Relaxed crystal structures

MgNb2O6 (R3), relaxed in r2SCAN:
{"group": "R3", "cell": {"a": 5.223, "c": 13.967}, "sites": [["Nb", "3a", 0, 0, 0], ["Nb", "3a", 0, 0, 0.5035], ["Mg", "3a", 0, 0, 0.2901], ["O", "9b", 0.0879, 0.3483, 0.0631], ["O", "9b", 0.6698, 0.9738, 0.5682]]}

MgNb6O16 (Cm), relaxed in PBEsol:
{"group": "Cm", "cell": {"a": 6.553, "b": 10.391, "c": 7.928, "beta": 90.26}, "sites": [["Mg", "2a", 0, 0, 0], ["Nb", "2a", 0.3614, 0, 0.288], ["Nb", "2a", 0.3757, 0, 0.7767], ["Nb", "4b", 0.3535, 0.3084, 0.2366], ["Nb", "4b", 0.3708, 0.3095, 0.7259], ["O", "2a", 0.3073, 0, 0.0038], ["O", "2a", 0.3661, 0, 0.5129], ["O", "2a", 0.8643, 0, 0.2318], ["O", "2a", 0.877, 0, 0.7658], ["O", "4b", 0.049, 0.3573, 0.2445], ["O", "4b", 0.0613, 0.3568, 0.7563], ["O", "4b", 0.1695, 0.147, 0.2555], ["O", "4b", 0.1807, 0.148, 0.7423], ["O", "4b", 0.3665, 0.3118, 0.4977], ["O", "4b", 0.3814, 0.3144, 0.0021]]}

MgNb6O16 (Cm), relaxed in r2SCAN:
{"group": "Cm", "cell": {"a": 6.555, "b": 10.435, "c": 7.975, "beta": 90.22}, "sites": [["Mg", "2a", -0.0061, 0, -0.001], ["Nb", "2a", 0.362, 0, 0.2896], ["Nb", "2a", 0.3735, 0, 0.778], ["Nb", "4b", 0.3555, 0.3085, 0.2354], ["Nb", "4b", 0.3694, 0.3099, 0.7239], ["O", "2a", 0.2999, 0, 0.0018], ["O", "2a", 0.3711, 0, 0.5121], ["O", "2a", 0.8677, 0, 0.231], ["O", "2a", 0.8763, 0, 0.7673], ["O", "4b", 0.0494, 0.3577, 0.2426], ["O", "4b", 0.059, 0.3567, 0.7582], ["O", "4b", 0.1716, 0.148, 0.2581], ["O", "4b", 0.1803, 0.1484, 0.7394], ["O", "4b", 0.3647, 0.3131, 0.4985], ["O", "4b", 0.3819, 0.3152, 0.0035]]}

MgNb6O16 (Pm), relaxed in r2SCAN:
{"group": "Pm", "cell": {"a": 6.53, "b": 10.693, "c": 3.89, "beta": 89.88}, "sites": [["Mg", "1a", 0.9959, 0, 0.508], ["Nb", "1a", 0.3772, 0, 0.004], ["Nb", "2c", 0.3554, 0.3192, 0.9625], ["Nb", "1b", 0.8307, 0.5, 0.9472], ["Nb", "2c", 0.8716, 0.199, 0.0123], ["O", "1a", 0.9067, 0, 0.0072], ["O", "1b", 0.373, 0.5, 0.9843], ["O", "2c", 0.0423, 0.365, 0.9928], ["O", "2c", 0.5666, 0.1296, 0.9976], ["O", "2c", 0.177, 0.1612, 0.0011], ["O", "2c", 0.6737, 0.341, 0.0061], ["O", "1a", 0.3014, 0, 0.502], ["O", "2c", 0.3735, 0.3024, 0.4991], ["O", "1b", 0.8044, 0.5, 0.4886], ["O", "2c", 0.8743, 0.1744, 0.5044]]}

MgNb6O16 (P1), relaxed in PBEsol:
{"group": "P1", "cell": {"a": 12.417, "b": 6.216, "c": 3.892, "alpha": 90.04, "beta": 90.13, "gamma": 116.32}, "sites": [["Mg", "1a", 0.9926, 0.9824, 0.5085], ["Nb", "1a", 0.1874, 0.3486, 0.0239], ["Nb", "1a", 0.8287, 0.0661, 0.0112], ["Nb", "1a", 0.0294, 0.6539, 0.0047], ["Nb", "1a", 0.6799, 0.3843, 0.9431], ["Nb", "1a", 0.3429, 0.0417, 0.9676], ["Nb", "1a", 0.5271, 0.6885, 0.0357], ["O", "1a", 0.9404, 0.8777, 0.0054], ["O", "1a", 0.4346, 0.8684, -0.0026], ["O", "1a", 0.205, 0.6758, -0.0012], ["O", "1a", 0.7063, 0.7178, 0.0003], ["O", "1a", 0.3488, 0.4202, 0.004], ["O", "1a", 0.8501, 0.411, -0.0029], ["O", "1a", 0.1629, 0.008, -0.0026], ["O", "1a", 0.662, 0.0449, 0.0011], ["O", "1a", 0.0116, 0.3202, 0.002], ["O", "1a", 0.5142, 0.3256, -0.0037], ["O", "1a", 0.1497, 0.2897, 0.5059], ["O", "1a", 0.85, 0.0585, 0.5035], ["O", "1a", 0.0264, 0.6897, 0.5017], ["O", "1a", 0.6921, 0.3911, 0.4829], ["O", "1a", 0.3339, 0.0618, 0.5006], ["O", "1a", 0.5321, 0.674, 0.4999]]}

MgNb6O16 (P1), relaxed in PBEsol:
{"group": "P1", "cell": {"a": 6.175, "b": 6.148, "c": 7.92, "alpha": 90.09, "beta": 89.88, "gamma": 115.05}, "sites": [["Mg", "1a", 0.039, 0.055, 0.4672], ["Nb", "1a", 0.3843, 0.3646, 0.215], ["Nb", "1a", 0.6707, 0.0348, 0.2268], ["Nb", "1a", 0.0498, 0.6596, 0.2662], ["Nb", "1a", 0.6827, 0.0408, 0.7332], ["Nb", "1a", 0.0105, 0.7193, 0.7788], ["Nb", "1a", 0.3904, 0.3685, 0.7326], ["O", "1a", 0.854, 0.8552, 0.2565], ["O", "1a", 0.3961, 0.6896, 0.2422], ["O", "1a", 0.7071, 0.397, 0.2454], ["O", "1a", 0.3097, 0.0247, 0.2515], ["O", "1a", 0.041, 0.3108, 0.2688], ["O", "1a", 0.2005, 0.5345, 0.7468], ["O", "1a", 0.749, 0.3759, 0.7493], ["O", "1a", 0.0284, 0.0665, 0.7298], ["O", "1a", 0.6601, 0.7053, 0.7573], ["O", "1a", 0.3599, 0.9843, 0.7524], ["O", "1a", 0.3693, 0.3317, 0.4997], ["O", "1a", 0.7026, 0.0466, 0.4971], ["O", "1a", 0.0407, 0.7173, 0.495], ["O", "1a", 0.3675, 0.337, 0.9888], ["O", "1a", 0.6944, 0.0517, 1.0006], ["O", "1a", 0.0274, 0.7059, 0.0061]]}

MgNb6O16 (P1), relaxed in r2SCAN:
{"group": "P1", "cell": {"a": 6.191, "b": 6.166, "c": 7.962, "alpha": 90.1, "beta": 89.86, "gamma": 115.18}, "sites": [["Mg", "1a", 0.0385, 0.0551, 0.4669], ["Nb", "1a", 0.3844, 0.365, 0.2133], ["Nb", "1a", 0.6717, 0.035, 0.2253], ["Nb", "1a", 0.05, 0.6603, 0.2675], ["Nb", "1a", 0.6826, 0.0404, 0.7316], ["Nb", "1a", 0.0103, 0.7185, 0.7804], ["Nb", "1a", 0.3892, 0.3686, 0.7318], ["O", "1a", 0.8545, 0.8561, 0.258], ["O", "1a", 0.3959, 0.6897, 0.2419], ["O", "1a", 0.7071, 0.3969, 0.2446], ["O", "1a", 0.3109, 0.026, 0.2513], ["O", "1a", 0.0421, 0.3111, 0.2704], ["O", "1a", 0.199, 0.5331, 0.7461], ["O", "1a", 0.7472, 0.375, 0.7498], ["O", "1a", 0.0279, 0.0645, 0.7283], ["O", "1a", 0.6592, 0.7051, 0.7579], ["O", "1a", 0.3609, 0.9843, 0.7537], ["O", "1a", 0.3681, 0.3298, 0.5012], ["O", "1a", 0.704, 0.0464, 0.498], ["O", "1a", 0.0419, 0.7188, 0.4936], ["O", "1a", 0.3664, 0.338, 0.9893], ["O", "1a", 0.6963, 0.0516, 0.0015], ["O", "1a", 0.0269, 0.7061, 0.0054]]}

MgNb6O16 (P1), no spin, relaxed in r2SCAN:
{"group": "P1", "cell": {"a": 6.622, "b": 10.437, "c": 5.295, "alpha": 48.78, "beta": 89.54, "gamma": 89.25}, "sites": [["Mg", "1a", 0.0609, 0.8537, 0.4186], ["Nb", "1a", 0.3835, 1.0296, -0.0759], ["Nb", "1a", 0.3578, 0.3369, -0.0415], ["Nb", "1a", 0.3683, 0.6935, -0.0084], ["Nb", "1a", 0.8646, 0.5052, 0.9738], ["Nb", "1a", 0.862, 0.2048, 0.9495], ["Nb", "1a", 0.8565, 0.8232, 0.974], ["O", "1a", 0.8579, 0.9964, 0.0075], ["O", "1a", 0.3546, 0.5029, -0.0117], ["O", "1a", 0.0473, 0.334, 0.0346], ["O", "1a", 0.0488, 0.6675, 0.9585], ["O", "1a", 0.554, 0.8383, 0.0401], ["O", "1a", 0.5556, 0.1612, -0.0282], ["O", "1a", 0.1703, 0.1315, -0.0015], ["O", "1a", 0.1829, 0.8468, 0.0506], ["O", "1a", 0.6738, 0.6418, 0.0005], ["O", "1a", 0.6766, 0.363, -0.0093], ["O", "1a", 0.3528, 0.8475, 0.5324], ["O", "1a", 0.3793, 0.1524, 0.4817], ["O", "1a", 0.3448, 0.4879, 0.5005], ["O", "1a", 0.8781, 0.3527, 0.502], ["O", "1a", 0.8784, 0.9807, 0.5141], ["O", "1a", 0.8927, 0.6623, 0.5049]]}

MgNb6O16 (P1), relaxed in r2SCAN:
{"group": "P1", "cell": {"a": 6.142, "b": 11.192, "c": 5.497, "alpha": 47.18, "beta": 94.17, "gamma": 95.3}, "sites": [["Mg", "1a", 0.0579, 0.873, 0.4307], ["Nb", "1a", 0.4217, 0.9931, 0.0326], ["Nb", "1a", 0.3457, 0.3017, 0.0603], ["Nb", "1a", 0.3797, 0.6323, 0.087], ["Nb", "1a", 0.8976, 0.5146, 0.9655], ["Nb", "1a", 0.8706, 0.2033, 0.9151], ["Nb", "1a", 0.847, 0.8354, 0.9594], ["O", "1a", 0.7677, 0.0064, 0.9881], ["O", "1a", 0.2586, 0.5004, 0.994], ["O", "1a", 0.0029, 0.3223, 0.0339], ["O", "1a", 0.0724, 0.7067, 0.942], ["O", "1a", 0.5116, 0.8271, 0.0157], ["O", "1a", 0.5587, 0.1897, 0.9823], ["O", "1a", 0.1742, 0.125, 0.0544], ["O", "1a", 0.1314, 0.9128, 0.0109], ["O", "1a", 0.6923, 0.6361, 0.0303], ["O", "1a", 0.6311, 0.4159, 0.99], ["O", "1a", 0.3941, 0.849, 0.4801], ["O", "1a", 0.3773, 0.1649, 0.5033], ["O", "1a", 0.3443, 0.4838, 0.5247], ["O", "1a", 0.9062, 0.3588, 0.4761], ["O", "1a", 0.8542, 0.978, 0.5128], ["O", "1a", 0.8934, 0.6824, 0.5054]]}

MgNb6O16 (P1), relaxed in r2SCAN:
{"group": "P1", "cell": {"a": 4.739, "b": 7.681, "c": 7.673, "alpha": 97.29, "beta": 91.09, "gamma": 89.93}, "sites": [["Mg", "1a", 0.0036, 0.2128, 0.0363], ["Nb", "1a", 0.0092, 0.3119, 0.4595], ["Nb", "1a", 0.0151, 0.8005, 0.9546], ["Nb", "1a", 0.4957, 0.5383, 0.2166], ["Nb", "1a", 0.49, 0.0336, 0.7165], ["Nb", "1a", 0.5244, 0.4634, 0.7922], ["Nb", "1a", 0.5209, 0.9641, 0.2961], ["O", "1a", 0.2959, 0.2328, 0.836], ["O", "1a", 0.3141, 0.7356, 0.3193], ["O", "1a", 0.2256, 0.3606, 0.2354], ["O", "1a", 0.2444, 0.8594, 0.7516], ["O", "1a", 0.712, 0.4127, 0.0137], ["O", "1a", 0.6938, 0.9297, 0.5142], ["O", "1a", 0.7588, 0.4962, 0.3871], ["O", "1a", 0.7779, 0.0137, 0.8886], ["O", "1a", 0.7479, 0.7795, 0.1409], ["O", "1a", 0.7461, 0.2802, 0.6478], ["O", "1a", 0.7582, 0.6545, 0.7837], ["O", "1a", 0.7736, 0.1486, 0.2645], ["O", "1a", 0.2633, 0.6012, 0.9702], ["O", "1a", 0.2592, 0.1104, 0.4695], ["O", "1a", 0.2487, 0.4677, 0.6004], ["O", "1a", 0.2307, 0.9821, 0.1004]]}

MgTiNb2O8 (P2), no spin, relaxed in r2SCAN:
{"group": "P2", "cell": {"a": 4.666, "b": 5.652, "c": 4.995, "beta": 90.17}, "sites": [["Mg", "1a", 0, 0, 0], ["Ti", "1b", 0, 0.3389, 0.5], ["Nb", "1c", 0.5, 0.493, 0], ["Nb", "1d", 0.5, 0.8621, 0.5], ["O", "2e", 0.2299, 0.0609, 0.6575], ["O", "2e", 0.2317, 0.2927, 0.1767], ["O", "2e", 0.2602, 0.5467, 0.6712], ["O", "2e", 0.2901, 0.7758, 0.1783]]}

MgNb6O16 (P-1), relaxed in PBEsol:
{"group": "P-1", "cell": {"a": 4.736, "b": 7.759, "c": 7.765, "alpha": 104.92, "beta": 90.58, "gamma": 90.51}, "sites": [["Mg", "1a", 0, 0, 0], ["Nb", "2i", 0.005, 0.7324, 0.2627], ["Nb", "2i", 0.4647, 0.1326, 0.376], ["Nb", "2i", 0.4967, 0.6465, 0.8845], ["O", "2i", 0.2012, 0.2317, 0.9674], ["O", "2i", 0.2009, 0.9683, 0.2314], ["O", "2i", 0.208, 0.751, 0.4717], ["O", "2i", 0.2167, 0.4676, 0.7486], ["O", "2i", 0.3008, 0.5995, 0.1007], ["O", "2i", 0.3037, 0.1006, 0.5997], ["O", "2i", 0.3117, 0.8506, 0.8469], ["O", "2i", 0.3179, 0.3419, 0.3356]]}

MgNb3O8 (P1), relaxed in r2SCAN:
{"group": "P1", "cell": {"a": 4.745, "b": 5.071, "c": 5.697, "alpha": 90.41, "beta": 89.65, "gamma": 90.03}, "sites": [["Mg", "1a", 0, 0.212, 0.037], ["Nb", "1a", 0.4924, 0.7119, 0.1736], ["Nb", "1a", 0.4989, 0.2036, 0.5337], ["Nb", "1a", 0.9913, 0.7055, 0.6968], ["O", "1a", 0.2292, 0.871, 0.9741], ["O", "1a", 0.2424, 0.3849, 0.7395], ["O", "1a", 0.2711, 0.8804, 0.4791], ["O", "1a", 0.2896, 0.3943, 0.2549], ["O", "1a", 0.7092, 0.0304, 0.2523], ["O", "1a", 0.7349, 0.5424, 0.4818], ["O", "1a", 0.767, 0.0442, 0.7379], ["O", "1a", 0.7717, 0.5505, 0.9824]]}

MgNb3O8 (P2), no spin, relaxed in r2SCAN:
{"group": "P2", "cell": {"a": 4.728, "b": 5.708, "c": 5.057, "beta": 90.42}, "sites": [["Mg", "1a", 0, 0, 0], ["Nb", "1b", 0, 0.3424, 0.5], ["Nb", "1c", 0.5, 0.5037, 0], ["Nb", "1d", 0.5, 0.8675, 0.5], ["O", "2e", 0.2272, 0.0603, 0.6624], ["O", "2e", 0.2384, 0.2986, 0.1758], ["O", "2e", 0.2666, 0.5586, 0.6651], ["O", "2e", 0.2901, 0.7832, 0.1814]]}
